Relaxed structures from a DFT study of these cases:
- (1-ethyl-1,4-cyclohexadiene)(ethylbenzene)ruthenium adsorbed on amorphous HfO2 with 6.7 OH per nm²
- the reaction O-H* + Ru(PhEt)(Et-chd) → O-Ru(PhEt)(Et-chd·H)* (Ru(PhEt)(Et-chd) = (1-ethyl-1,4-cyclohexadiene)(ethylbenzene)ruthenium) on amorphous HfO2 with 6.7 OH per nm²
- the reaction O-H* + Ru(PhEt)(Et-chd) → O-Ru(Et-chd)(PhEt·H)* (Ru(PhEt)(Et-chd) = (1-ethyl-1,4-cyclohexadiene)(ethylbenzene)ruthenium) on amorphous HfO2 with 6.7 OH per nm²
- the reaction Ru(PhEt)(Et-chd) → Ru(PhEt)* + Et-chd (Ru(PhEt)(Et-chd) = (1-ethyl-1,4-cyclohexadiene)(ethylbenzene)ruthenium) on amorphous HfO2 with 6.7 OH per nm²

They can include metastable forms and reference structures, such as a clean host or a free molecule. Learned potentials proposed many of the starting structures, and made any amorphous part.

A slab (C16H36Hf28O63Ru), relaxed in r2SCAN+rVV10 with the first 49 atoms held:
144
Lattice="11.0452 0 0 -0.3012 10.8186 0 0 0 35" pbc="T T F"
H 3.936 6.808 6
O 4.146 7.474 6.655
H 0.503 1.544 7.021
H 2.618 3.776 7.005
O 1.034 0.885 7.479
O 1.971 3.436 7.627
H 6.892 8.544 7.691
O 1.544 9.102 7.87
O 9.528 8.735 8.066
Hf 3.057 7.979 8.209
H 4.377 10.627 8.22
O 2.018 6.307 8.3
O 4.565 9.685 8.312
O 6.901 8.256 8.61
Hf -0.088 9.996 8.558
O 10.165 4.413 8.75
Hf 2.333 1.742 8.914
O 4.261 1.958 8.916
Hf 1.026 4.792 8.981
H 6.879 6.044 8.958
O 9.872 0.572 9.287
O 6.962 5.309 9.578
O 7.57 2.533 9.751
Hf 8.725 8.243 9.782
O 1.72 0.124 9.932
Hf 5.617 9.168 10.042
O 1.548 3.061 10.13
Hf 8.717 4.309 10.109
O 3.958 7.954 10.117
Hf 5.618 2.347 10.356
O 9.403 6.454 10.39
O 10.53 9.066 10.431
O 5.564 0.263 10.567
Hf 8.797 1.012 10.78
O 7.66 9.826 10.836
O 0.983 5.385 10.872
O 5.046 4.194 10.951
O 6.887 7.56 10.973
O 9.74 2.813 11.216
Hf 6.206 5.764 11.69
O 1.466 8.172 11.661
Hf 0.732 10.249 11.7
Hf -0.152 6.857 11.828
Hf 0.517 3.438 11.92
O 7.726 4.499 11.956
O 4.279 2.08 12.061
O 6.846 1.814 12.203
Hf 3.387 7.977 12.179
O 5.192 9.052 12.168
O 9.955 0.163 12.267
O 0.98 1.476 12.342
O 4.176 6.112 12.332
O 2.802 10.178 12.549
Hf 5.135 0.299 12.645
O 10.297 5.036 12.594
Hf 7.387 8.695 12.738
Hf 4.029 4.003 12.78
O 9.412 8.089 12.795
O 2.089 3.867 13.152
O 6.737 6.882 13.463
O 6.693 10.46 13.469
Hf 7.485 3.124 13.589
O 5.781 4.237 13.622
O 0.459 9.907 13.731
O 0.402 6.866 13.915
Hf 10.794 1.063 13.995
O -0.065 3.156 14.234
O 3.034 8.115 14.24
O 8.867 1.735 14.266
O 4.428 0.21 14.535
Hf 10.243 5.157 14.579
O 8.29 4.707 14.8
Hf 10.182 8.596 14.758
O 7.939 8.757 14.833
Hf 2.278 10.105 14.756
H 5.807 4.884 14.933
O 3.216 5.17 15.002
Hf 7.906 0.121 15.119
O 1.57 1.219 15.081
O 6.592 1.87 15.129
Hf 1.877 3.323 15.158
O 3.895 2.829 15.292
Hf 7.436 6.705 15.367
Hf 1.961 6.793 15.368
O 9.627 10.517 15.403
O 9.472 6.839 15.626
O 0.758 5.052 15.824
O 5.895 5.332 15.85
O 0.998 8.608 15.86
Hf 4.968 1.367 16.169
H 7.966 3.335 16.522
O 3.154 10.631 16.7
O 6.239 10.605 16.653
Hf 4.221 4.618 16.814
H 6.144 9.66 16.882
O 6.702 7.609 17.014
O 2.992 6.466 17.14
O 2.34 3.592 17.25
H 8.967 1.201 17.456
H 2.578 10.574 17.466
O 5.118 2.857 17.599
C 8.115 3.199 17.584
H 1.673 4.203 17.584
H 6.065 7.117 17.553
H 7.349 5.182 18.031
H 3.183 6.888 17.98
C 8.61 2.004 18.091
C 7.763 4.272 18.45
O 4.841 5.523 18.532
H 3.246 1.416 18.601
H 4.997 10.786 18.87
H 5.329 4.916 19.098
Ru 6.513 2.503 19.163
C 5.123 0.825 19.519
C 8.583 1.835 19.495
H 3.365 3.504 19.462
C 3.71 1.369 19.586
H 9.092 6.664 19.667
C 7.921 4.18 19.844
H 8.877 0.884 19.916
H 3.114 0.668 20.185
C 3.701 2.78 20.2
H 6.979 10.151 20.15
H 6.817 5.925 20.347
C 8.309 2.925 20.372
C 5.964 0.949 20.641
C 5.1 3.076 20.678
C 7.691 5.378 20.712
C 8.911 6.305 20.681
H 3.004 2.832 21.049
H 5.237 4.095 21.047
H 9.809 5.787 21.024
C 6.581 10.648 21.041
H 8.749 7.17 21.325
H 4.99 9.196 21.315
H 8.39 2.793 21.444
H 7.73 0.208 21.623
C 5.515 1.978 21.652
H 7.479 5.058 21.735
C 5.814 9.627 21.887
H 6.47 8.814 22.201
H 4.698 1.632 22.309
H 6.349 2.272 22.296
H 5.398 10.089 22.784

A slab (H14Hf28O63), relaxed in r2SCAN+rVV10 with the first 49 atoms held:
105
Lattice="11.0452 0 0 -0.3012 10.8186 0 0 0 35" pbc="T T F"
H 3.936 6.808 6
O 4.146 7.474 6.655
H 0.503 1.544 7.021
H 2.618 3.776 7.006
O 1.034 0.885 7.479
O 1.971 3.436 7.627
H 6.892 8.544 7.691
O 1.544 9.102 7.87
O 9.528 8.735 8.066
Hf 3.057 7.979 8.209
H 4.377 10.627 8.22
O 2.018 6.307 8.3
O 4.565 9.685 8.312
O 6.901 8.256 8.61
Hf -0.088 9.996 8.558
O 10.165 4.413 8.75
Hf 2.333 1.742 8.914
O 4.261 1.958 8.916
Hf 1.026 4.792 8.981
H 6.879 6.044 8.958
O 9.872 0.572 9.287
O 6.962 5.309 9.578
O 7.57 2.533 9.751
Hf 8.725 8.243 9.782
O 1.72 0.124 9.932
Hf 5.617 9.168 10.042
O 1.548 3.061 10.13
Hf 8.717 4.309 10.109
O 3.958 7.954 10.117
Hf 5.618 2.347 10.356
O 9.403 6.454 10.39
O 10.53 9.066 10.431
O 5.564 0.263 10.567
Hf 8.797 1.012 10.78
O 7.66 9.826 10.836
O 0.983 5.385 10.872
O 5.046 4.194 10.951
O 6.887 7.56 10.973
O 9.74 2.813 11.216
Hf 6.206 5.764 11.69
O 1.466 8.172 11.661
Hf 0.732 10.249 11.7
Hf -0.152 6.857 11.828
Hf 0.517 3.438 11.92
O 7.726 4.499 11.956
O 4.279 2.08 12.061
O 6.846 1.814 12.203
Hf 3.387 7.977 12.179
O 5.192 9.052 12.168
O 9.975 0.179 12.257
O 1.003 1.494 12.356
O 4.182 6.124 12.353
Hf 5.159 0.298 12.626
O 10.29 5.046 12.599
O 2.787 10.188 12.554
Hf 7.381 8.699 12.746
Hf 4.044 3.951 12.823
O 9.405 8.106 12.79
O 2.074 4.007 13.154
O 6.748 6.895 13.476
O 6.7 10.471 13.481
Hf 7.498 3.156 13.585
O 5.813 4.308 13.609
O 0.448 9.919 13.734
O 0.379 6.893 13.923
Hf 10.789 1.074 13.997
O -0.059 3.164 14.209
O 2.996 8.112 14.243
O 8.86 1.741 14.267
O 4.472 0.056 14.532
Hf 10.235 5.166 14.584
Hf 10.141 8.613 14.747
O 3.875 2.783 14.837
O 8.295 4.707 14.822
O 7.94 8.778 14.838
Hf 2.247 10.079 14.758
O 6.552 1.914 15.049
H 5.804 4.862 14.971
Hf 7.9 0.151 15.139
O 1.548 1.247 15.104
Hf 1.872 3.343 15.112
O 3.223 5.232 15.147
Hf 7.433 6.705 15.386
Hf 1.9 6.826 15.387
O 9.617 10.535 15.396
O 9.47 6.854 15.623
O 0.771 5.049 15.802
Hf 4.864 1.432 15.932
O 5.895 5.31 15.891
O 0.991 8.647 15.869
O 6.509 0.013 16.695
O 3.094 10.787 16.696
Hf 4.189 4.885 16.91
O 6.684 7.651 16.974
H 6.067 9.93 17.031
O 2.543 3.519 17.169
O 2.952 6.631 17.199
H 2.487 10.801 17.44
O 5.066 2.946 17.485
H 6.128 7.177 17.61
H 2.641 2.794 17.79
H 5.966 3.007 17.823
H 3.055 7.129 18.012
O 4.92 5.746 18.582
H 5.541 5.333 19.185

A slab (C16H36Hf28O63Ru), relaxed in r2SCAN+rVV10 with the first 49 atoms held:
144
Lattice="11.0452 0 0 -0.3012 10.8186 0 0 0 35" pbc="T T F"
H 3.936 6.808 6
O 4.146 7.474 6.655
H 0.503 1.544 7.021
H 2.618 3.776 7.006
O 1.034 0.885 7.479
O 1.971 3.436 7.627
H 6.892 8.544 7.691
O 1.544 9.102 7.87
O 9.528 8.735 8.066
Hf 3.057 7.979 8.209
H 4.377 10.627 8.22
O 2.018 6.307 8.3
O 4.565 9.685 8.312
O 6.901 8.256 8.61
Hf -0.088 9.996 8.558
O 10.165 4.413 8.75
Hf 2.333 1.742 8.914
O 4.261 1.958 8.916
Hf 1.026 4.792 8.981
H 6.879 6.044 8.958
O 9.872 0.572 9.287
O 6.962 5.309 9.578
O 7.57 2.533 9.751
Hf 8.725 8.243 9.782
O 1.72 0.124 9.932
Hf 5.617 9.168 10.042
O 1.548 3.061 10.13
Hf 8.717 4.309 10.109
O 3.958 7.954 10.117
Hf 5.618 2.347 10.356
O 9.403 6.454 10.39
O 10.53 9.066 10.431
O 5.564 0.263 10.567
Hf 8.797 1.012 10.78
O 7.66 9.826 10.836
O 0.983 5.385 10.872
O 5.046 4.194 10.951
O 6.887 7.56 10.973
O 9.74 2.813 11.216
Hf 6.206 5.764 11.69
O 1.466 8.172 11.661
Hf 0.732 10.249 11.7
Hf -0.152 6.857 11.828
Hf 0.517 3.438 11.92
O 7.726 4.499 11.956
O 4.279 2.08 12.061
O 6.846 1.814 12.203
Hf 3.387 7.977 12.179
O 5.192 9.052 12.168
O 9.962 0.168 12.257
O 0.991 1.486 12.338
O 4.181 6.13 12.344
Hf 5.166 0.303 12.63
O 10.279 5.05 12.599
O 2.783 10.185 12.553
Hf 4.038 3.959 12.82
O 9.41 8.099 12.8
Hf 7.382 8.711 12.753
O 2.072 4 13.148
O 6.747 6.905 13.479
O 6.699 10.476 13.507
Hf 7.478 3.149 13.588
O 5.811 4.319 13.598
O 0.438 9.901 13.725
O 0.392 6.853 13.937
Hf 10.771 1.066 13.972
O -0.061 3.163 14.191
O 8.853 1.741 14.254
O 3.006 8.125 14.256
O 4.457 0.093 14.522
Hf 10.211 5.14 14.581
Hf 2.248 10.103 14.745
O 3.897 2.809 14.835
O 8.285 4.697 14.829
Hf 10.132 8.618 14.754
O 7.944 8.785 14.849
O 1.573 1.212 15.035
H 5.796 4.87 14.989
O 6.553 1.918 15.08
Hf 1.904 3.29 15.121
O 3.208 5.285 15.094
Hf 7.899 0.169 15.176
Hf 7.402 6.708 15.385
Hf 1.896 6.85 15.357
O 9.626 10.541 15.395
O 9.454 6.847 15.613
O 0.711 5.026 15.889
O 5.876 5.316 15.901
O 0.978 8.653 15.876
Hf 4.849 1.433 15.971
H 0.026 2.69 16.442
O 3.086 10.784 16.692
O 6.137 10.78 16.664
Hf 4.108 4.8 16.877
O 6.595 7.7 16.928
H 8.836 3.247 16.962
H 5.991 9.862 16.953
O 2.545 3.471 17.077
H 0.607 0.652 17.187
O 2.67 6.422 17.291
H 2.747 0.116 17.394
O 5.191 2.984 17.438
C 10.858 2.606 17.514
H 6.135 3.182 17.482
H 6.016 7.208 17.53
C 9.396 2.555 17.586
H 8.797 6.147 17.846
C 0.49 1.342 18.041
Ru 0.869 4.447 17.981
H 2.913 6.96 18.049
H 1.507 1.569 18.376
H 7.659 1.646 18.398
C 8.744 1.662 18.366
H -0.084 7.026 18.418
H 8.181 4.613 18.48
O 4.779 5.747 18.541
C 8.744 5.513 18.735
C 0.104 6.146 19.033
C 10.792 0.575 19.09
H 5.433 5.327 19.105
H 0.766 9.755 19.123
C 9.458 0.719 19.202
C 10.142 5.181 19.178
H 7.043 6.635 19.508
C 8.011 6.268 19.85
H 2.027 6.854 19.797
H 8.89 0.113 19.897
C 1.716 4.705 19.9
C 0.269 10.409 19.858
C 0.725 3.719 20.01
H 2.772 4.462 19.967
C 1.242 6.137 20.038
H 1.003 2.688 20.194
H 9.659 3.344 20.2
H 8.592 7.135 20.169
H 1.391 0.134 20.347
C 10.36 4.174 20.29
H 9.8 8.961 20.402
H 7.857 5.632 20.725
C 10.576 9.561 20.879
H 0.898 6.374 21.059
H 10.233 4.608 21.296
H 0.218 8.88 21.382
H 10.1 10.182 21.641

A slab (C8H24Hf28O63Ru), relaxed in r2SCAN+rVV10 with the first 49 atoms held:
124
Lattice="11.0452 0 0 -0.3012 10.8186 0 0 0 35" pbc="T T F"
H 3.936 6.808 6
O 4.146 7.474 6.655
H 0.503 1.544 7.021
H 2.618 3.776 7.006
O 1.034 0.885 7.479
O 1.971 3.436 7.627
H 6.892 8.544 7.691
O 1.544 9.102 7.87
O 9.528 8.735 8.066
Hf 3.057 7.979 8.209
H 4.377 10.627 8.22
O 2.018 6.307 8.3
O 4.565 9.685 8.312
O 6.901 8.256 8.61
Hf -0.088 9.996 8.558
O 10.165 4.413 8.75
Hf 2.333 1.742 8.914
O 4.261 1.958 8.916
Hf 1.026 4.792 8.981
H 6.879 6.044 8.958
O 9.872 0.572 9.287
O 6.962 5.309 9.578
O 7.57 2.533 9.751
Hf 8.725 8.243 9.782
O 1.72 0.124 9.932
Hf 5.617 9.168 10.042
O 1.548 3.061 10.13
Hf 8.717 4.309 10.109
O 3.958 7.954 10.117
Hf 5.618 2.347 10.356
O 9.403 6.454 10.39
O 10.53 9.066 10.431
O 5.564 0.263 10.567
Hf 8.797 1.012 10.78
O 7.66 9.826 10.836
O 0.983 5.385 10.872
O 5.046 4.194 10.951
O 6.887 7.56 10.973
O 9.74 2.813 11.216
Hf 6.206 5.764 11.69
O 1.466 8.172 11.661
Hf 0.732 10.249 11.7
Hf -0.152 6.857 11.828
Hf 0.517 3.438 11.92
O 7.726 4.499 11.956
O 4.279 2.08 12.061
O 6.846 1.814 12.203
Hf 3.387 7.977 12.179
O 5.192 9.052 12.168
O 9.973 0.162 12.24
O 0.99 1.483 12.323
O 4.184 6.109 12.34
O 2.809 10.167 12.544
Hf 5.176 0.298 12.635
O 10.286 5.04 12.588
Hf 4.028 4.008 12.763
O 9.389 8.103 12.802
Hf 7.406 8.672 12.756
O 2.096 3.856 13.16
O 6.763 6.87 13.449
O 6.722 10.426 13.516
Hf 7.461 3.121 13.627
O 5.736 4.212 13.693
O 0.467 9.915 13.724
O 0.391 6.86 13.912
Hf 10.777 1.074 13.964
O 8.843 1.732 14.234
O -0.086 3.163 14.217
O 3.029 8.086 14.223
O 4.42 0.19 14.514
Hf 10.184 5.139 14.571
Hf 2.261 10.083 14.737
O 8.25 4.651 14.821
Hf 10.207 8.61 14.781
O 7.971 8.753 15.012
O 1.561 1.221 15.057
O 3.182 5.13 15.051
Hf 7.918 0.132 15.169
O 6.575 1.86 15.15
Hf 1.828 3.312 15.162
H 5.8 4.679 15.156
Hf 1.944 6.773 15.341
O 9.646 10.579 15.339
Hf 7.221 6.634 15.41
O 3.847 2.81 15.458
O 9.393 6.804 15.553
O 0.709 5.062 15.825
O 1.046 8.602 15.851
Hf 4.943 1.262 16.131
O 5.874 5.135 16.067
O 5.784 7.863 16.197
H 4.896 7.526 16.36
H 5.946 9.602 16.635
O 6.158 10.578 16.644
O 3.116 10.616 16.695
Hf 4.08 4.526 16.894
O 3.115 6.532 17.084
Ru 8.783 8.109 17.055
O 2.21 3.512 17.27
H 2.531 10.616 17.456
O 5.058 2.69 17.703
H 1.555 4.076 17.695
H 3.134 6.823 18.001
H -0.271 10.211 18.101
H 0.383 7.796 18.275
H 8.344 10.785 18.314
H 5.748 2.823 18.356
H 7.577 4.766 18.365
C 10.053 9.461 18.401
C 10.412 8.102 18.492
C 8.683 9.773 18.502
O 4.241 5.109 18.82
H 9.757 6.083 18.904
C 9.44 7.117 18.857
C 7.711 8.787 18.859
H 6.668 9.074 18.918
C 8.09 7.451 19.133
H 6.119 6.645 19.188
C 7.468 4.992 19.43
H 4.367 4.462 19.515
C 7.093 6.452 19.645
H 6.683 4.352 19.835
H 8.396 4.725 19.938
H 6.964 6.632 20.721

A slab (C8H24Hf28O63Ru), relaxed in r2SCAN+rVV10 with the first 49 atoms held:
124
Lattice="11.0452 0 0 -0.3012 10.8186 0 0 0 35" pbc="T T F"
H 3.936 6.808 6
O 4.146 7.474 6.655
H 0.503 1.544 7.021
H 2.618 3.776 7.006
O 1.034 0.885 7.479
O 1.971 3.436 7.627
H 6.892 8.544 7.691
O 1.544 9.102 7.87
O 9.528 8.735 8.066
Hf 3.057 7.979 8.209
H 4.377 10.627 8.22
O 2.018 6.307 8.3
O 4.565 9.685 8.312
O 6.901 8.256 8.61
Hf -0.088 9.996 8.558
O 10.165 4.413 8.75
Hf 2.333 1.742 8.914
O 4.261 1.958 8.916
Hf 1.026 4.792 8.981
H 6.879 6.044 8.958
O 9.872 0.572 9.287
O 6.962 5.309 9.578
O 7.57 2.533 9.751
Hf 8.725 8.243 9.782
O 1.72 0.124 9.932
Hf 5.617 9.168 10.042
O 1.548 3.061 10.13
Hf 8.717 4.309 10.109
O 3.958 7.954 10.117
Hf 5.618 2.347 10.356
O 9.403 6.454 10.39
O 10.53 9.066 10.431
O 5.564 0.263 10.567
Hf 8.797 1.012 10.78
O 7.66 9.826 10.836
O 0.983 5.385 10.872
O 5.046 4.194 10.951
O 6.887 7.56 10.973
O 9.74 2.813 11.216
Hf 6.206 5.764 11.69
O 1.466 8.172 11.661
Hf 0.732 10.249 11.7
Hf -0.152 6.857 11.828
Hf 0.517 3.438 11.92
O 7.726 4.499 11.956
O 4.279 2.08 12.061
O 6.846 1.814 12.203
Hf 3.387 7.977 12.179
O 5.192 9.052 12.168
O 9.974 0.165 12.242
O 0.992 1.486 12.327
O 4.181 6.109 12.338
O 2.806 10.168 12.543
Hf 5.177 0.297 12.633
O 10.289 5.04 12.588
Hf 4.027 4.007 12.76
O 9.392 8.104 12.808
Hf 7.413 8.677 12.751
O 2.094 3.866 13.167
O 6.765 6.874 13.432
O 6.725 10.429 13.513
Hf 7.465 3.119 13.622
O 5.739 4.218 13.677
O 0.464 9.914 13.731
O 0.386 6.862 13.921
Hf 10.784 1.074 13.972
O 8.849 1.731 14.232
O -0.081 3.165 14.227
O 3.021 8.091 14.227
O 4.418 0.189 14.51
Hf 10.187 5.139 14.57
Hf 2.259 10.083 14.739
O 8.25 4.656 14.793
Hf 10.203 8.607 14.806
O 7.972 8.758 15.013
O 1.569 1.23 15.062
O 6.578 1.868 15.147
H 5.794 4.68 15.112
O 3.194 5.147 15.064
Hf 7.921 0.135 15.165
Hf 1.842 3.324 15.171
O 3.86 2.826 15.445
Hf 7.203 6.632 15.386
Hf 1.941 6.775 15.353
O 9.65 10.58 15.357
O 9.378 6.799 15.556
O 0.719 5.064 15.822
O 1.039 8.6 15.868
O 5.882 5.126 16.031
Hf 4.939 1.272 16.118
O 5.749 7.877 16.117
H 4.863 7.54 16.288
H 5.924 9.604 16.587
O 6.147 10.579 16.619
O 3.113 10.627 16.696
Hf 4.112 4.549 16.906
O 3.082 6.508 17.118
Ru 8.717 8.066 17.071
O 2.241 3.544 17.289
H 8.72 4.496 17.259
H 2.509 10.673 17.441
O 5.031 2.681 17.708
H 1.571 4.108 17.691
H 10.344 4.845 17.851
H 3.164 6.874 18.004
C 9.349 4.515 18.153
H 8.959 10.773 18.328
H 5.671 2.769 18.416
H 0.051 9.452 18.377
H 9.431 3.489 18.522
C 8.941 9.709 18.538
H -0.093 6.973 18.577
C 10.143 8.978 18.571
C 10.052 7.57 18.684
H 6.781 9.643 18.729
O 4.528 5.218 18.766
C 7.689 9.06 18.777
C 8.802 6.904 18.937
C 7.626 7.685 19.048
C 8.75 5.423 19.221
H 6.67 7.202 19.225
H 7.703 5.151 19.384
H 4.77 4.656 19.503
H 9.269 5.254 20.173

A slab (C16H36Hf28O63Ru), relaxed in r2SCAN+rVV10 with the first 49 atoms held:
144
Lattice="11.0452 0 0 -0.3012 10.8186 0 0 0 35" pbc="T T F"
H 3.936 6.808 6
O 4.146 7.474 6.655
H 0.503 1.544 7.021
H 2.618 3.776 7.006
O 1.034 0.885 7.479
O 1.971 3.436 7.627
H 6.892 8.544 7.691
O 1.544 9.102 7.87
O 9.528 8.735 8.066
Hf 3.057 7.979 8.209
H 4.377 10.627 8.22
O 2.018 6.307 8.3
O 4.565 9.685 8.312
O 6.901 8.256 8.61
Hf -0.088 9.996 8.558
O 10.165 4.413 8.75
Hf 2.333 1.742 8.914
O 4.261 1.958 8.916
Hf 1.026 4.792 8.981
H 6.879 6.044 8.958
O 9.872 0.572 9.287
O 6.962 5.309 9.578
O 7.57 2.533 9.751
Hf 8.725 8.243 9.782
O 1.72 0.124 9.932
Hf 5.617 9.168 10.042
O 1.548 3.061 10.13
Hf 8.717 4.309 10.109
O 3.958 7.954 10.117
Hf 5.618 2.347 10.356
O 9.403 6.454 10.39
O 10.53 9.066 10.431
O 5.564 0.263 10.567
Hf 8.797 1.012 10.78
O 7.66 9.826 10.836
O 0.983 5.385 10.872
O 5.046 4.194 10.951
O 6.887 7.56 10.973
O 9.74 2.813 11.216
Hf 6.206 5.764 11.69
O 1.466 8.172 11.661
Hf 0.732 10.249 11.7
Hf -0.152 6.857 11.828
Hf 0.517 3.438 11.92
O 7.726 4.499 11.956
O 4.279 2.08 12.061
O 6.846 1.814 12.203
Hf 3.387 7.977 12.179
O 5.192 9.052 12.168
O 9.966 0.161 12.253
O 0.983 1.479 12.34
O 4.173 6.111 12.328
O 2.802 10.176 12.547
Hf 5.149 0.3 12.635
O 10.305 5.036 12.598
Hf 7.38 8.696 12.749
Hf 4.025 4.007 12.767
O 9.405 8.087 12.791
O 2.091 3.857 13.17
O 6.725 6.885 13.472
O 6.686 10.459 13.495
Hf 7.482 3.126 13.599
O 5.768 4.235 13.62
O 0.454 9.903 13.727
O 0.394 6.867 13.919
Hf 10.791 1.064 13.985
O 8.856 1.721 14.23
O -0.071 3.153 14.241
O 3.021 8.112 14.24
O 4.42 0.192 14.528
Hf 10.236 5.15 14.584
O 8.281 4.722 14.751
Hf 10.162 8.589 14.752
O 7.943 8.757 14.837
Hf 2.251 10.088 14.757
H 5.813 4.837 14.949
O 3.208 5.198 15.012
Hf 7.92 0.129 15.144
O 1.569 1.225 15.075
O 6.574 1.877 15.128
Hf 1.868 3.321 15.176
O 3.912 2.858 15.349
Hf 7.428 6.688 15.376
Hf 1.936 6.803 15.377
O 9.634 10.514 15.379
O 9.463 6.834 15.624
O 0.761 5.048 15.829
O 5.908 5.267 15.875
O 0.991 8.615 15.86
Hf 4.953 1.304 16.114
H 7.746 3.662 16.68
O 3.117 10.65 16.682
O 6.219 10.625 16.657
H 9.266 1.678 16.804
Hf 4.188 4.669 16.801
H 6.133 9.691 16.934
O 6.635 7.642 16.953
O 3.01 6.482 17.146
O 2.366 3.568 17.271
H 2.555 10.684 17.46
C 8.132 3.331 17.633
H 6.088 7.142 17.576
C 9.259 2.327 17.687
H 10.276 2.769 17.728
H 1.694 4.112 17.698
O 4.991 2.724 17.775
H 0.08 0.27 17.884
H 3.157 6.88 18.008
H 8.445 10.354 18.175
H 4.306 2.544 18.452
O 4.807 5.426 18.564
H 4.461 9.244 18.577
H 7.366 5.037 18.745
C 7.904 4.094 18.806
C 10.466 10.696 18.84
C 8.887 1.539 18.928
Ru 6.863 2.23 18.941
H 10.722 9.635 18.874
C 9.254 0.082 18.981
H 5.372 4.859 19.102
H 6.08 9.339 19.253
H 2.981 0.012 19.404
C 5.021 9.472 19.491
H 0.255 0.389 19.647
C 3.792 0.626 19.786
C 5.068 0.083 19.887
H 9.844 4.168 19.852
H 8.604 10.46 19.92
C 8.803 3.822 19.989
C 8.651 2.319 20.083
H 2.497 2.301 20.223
C 3.509 1.915 20.278
H 4.804 7.459 20.275
C 6.103 0.837 20.502
C 4.618 8.487 20.593
C 4.511 2.677 20.849
H 3.557 8.587 20.833
H 6.963 0.298 20.884
C 5.837 2.181 20.938
H 8.418 4.305 20.889
H 8.666 1.839 21.06
H 4.283 3.661 21.243
H 5.181 8.676 21.509
H 6.515 2.663 21.633
